Relaxed structures: Rb2SeF4Br2

In Rb2SeF4Br2, every Se atom was replaced by S or Te. Each began in the structure of Rb2SeF4Br2, and the atoms and the lattice relaxed within its symmetry.

Rb2SeF4Br2 (I4/mmm), relaxed in vdW-DF3-opt2 (Quantum ESPRESSO):
{"group": "I4/mmm", "cell": {"a": 7.14, "c": 8.969}, "sites": [["Br", "4e", 0, 0, 0.2953], ["F", "8i", 0, 0.2724, 0], ["Rb", "4d", 0, 0.5, 0.25], ["Se", "2a", 0, 0, 0]]}

Rb2SeF4Br2 (I4/mmm), relaxed in LDA (CP2K):
{"group": "I4/mmm", "cell": {"a": 7.018, "c": 8.732}, "sites": [["Br", "4e", 0, 0, 0.2991], ["F", "8i", 0, 0.2744, 0], ["Rb", "4d", 0, 0.5, 0.25], ["Se", "2a", 0, 0, 0]]}

Rb2SF4Br2 (I4/mmm), relaxed in PBEsol (our DFT code):
{"group": "I4/mmm", "cell": {"a": 7.093, "c": 8.764}, "sites": [["Br", "4e", 0, 0, 0.2922], ["F", "8i", 0, 0.2572, 0], ["Rb", "4d", 0, 0.5, 0.25], ["S", "2a", 0, 0, 0]]}

Rb2SF4Br2 (I4/mmm), relaxed in vdW-DF3-opt2 (Quantum ESPRESSO):
{"group": "I4/mmm", "cell": {"a": 7.058, "c": 8.749}, "sites": [["Br", "4e", 0, 0, 0.298], ["F", "8i", 0, 0.2608, 0], ["Rb", "4d", 0, 0.5, 0.25], ["S", "2a", 0, 0, 0]]}

Rb2SF4Br2 (I4/mmm), relaxed in LDA (CP2K):
{"group": "I4/mmm", "cell": {"a": 6.941, "c": 8.455}, "sites": [["Br", "4e", 0, 0, 0.3065], ["F", "8i", 0, 0.2601, 0], ["Rb", "4d", 0, 0.5, 0.25], ["S", "2a", 0, 0, 0]]}

Rb2TeF4Br2 (I4/mmm), relaxed in PBEsol (our DFT code):
{"group": "I4/mmm", "cell": {"a": 7.355, "c": 9.162}, "sites": [["Br", "4e", 0, 0, 0.2995], ["F", "8i", 0, 0.2813, 0], ["Rb", "4d", 0, 0.5, 0.25], ["Te", "2a", 0, 0, 0]]}

Rb2TeF4Br2 (I4/mmm), relaxed in vdW-DF3-opt2 (Quantum ESPRESSO):
{"group": "I4/mmm", "cell": {"a": 7.303, "c": 9.221}, "sites": [["Br", "4e", 0, 0, 0.3013], ["F", "8i", 0, 0.2881, 0], ["Rb", "4d", 0, 0.5, 0.25], ["Te", "2a", 0, 0, 0]]}

Rb2TeF4Br2 (I4/mmm), relaxed in LDA (CP2K):
{"group": "I4/mmm", "cell": {"a": 7.163, "c": 8.981}, "sites": [["Br", "4e", 0, 0, 0.3068], ["F", "8i", 0, 0.2905, 0], ["Rb", "4d", 0, 0.5, 0.25], ["Te", "2a", 0, 0, 0]]}

Rb2SF4Br2 (I4/mmm), held on the lattice of Rb2SeF4Br2, relaxed in r2SCAN (our DFT code):
{"group": "I4/mmm", "cell": {"a": 7.19, "c": 9.042}, "sites": [["Br", "4e", 0, 0, 0.2853], ["F", "8i", 0, 0.2543, 0], ["Rb", "4d", 0, 0.5, 0.25], ["S", "2a", 0, 0, 0]]}

Rb2SF4Br2 (I4/mmm), held on the lattice of Rb2SeF4Br2, relaxed in PBEsol (our DFT code):
{"group": "I4/mmm", "cell": {"a": 7.192, "c": 8.956}, "sites": [["Br", "4e", 0, 0, 0.285], ["F", "8i", 0, 0.2544, 0], ["Rb", "4d", 0, 0.5, 0.25], ["S", "2a", 0, 0, 0]]}

Rb2SF4Br2 (I4/mmm), held on the lattice of Rb2SeF4Br2, relaxed in vdW-DF3-opt2 (Quantum ESPRESSO):
{"group": "I4/mmm", "cell": {"a": 7.14, "c": 8.968}, "sites": [["Br", "4e", 0, 0, 0.2898], ["F", "8i", 0, 0.2587, 0], ["Rb", "4d", 0, 0.5, 0.25], ["S", "2a", 0, 0, 0]]}

Rb2SF4Br2 (I4/mmm), held on the lattice of Rb2SeF4Br2, relaxed in LDA (CP2K):
{"group": "I4/mmm", "cell": {"a": 7.019, "c": 8.731}, "sites": [["Br", "4e", 0, 0, 0.2947], ["F", "8i", 0, 0.2583, 0], ["Rb", "4d", 0, 0.5, 0.25], ["S", "2a", 0, 0, 0]]}
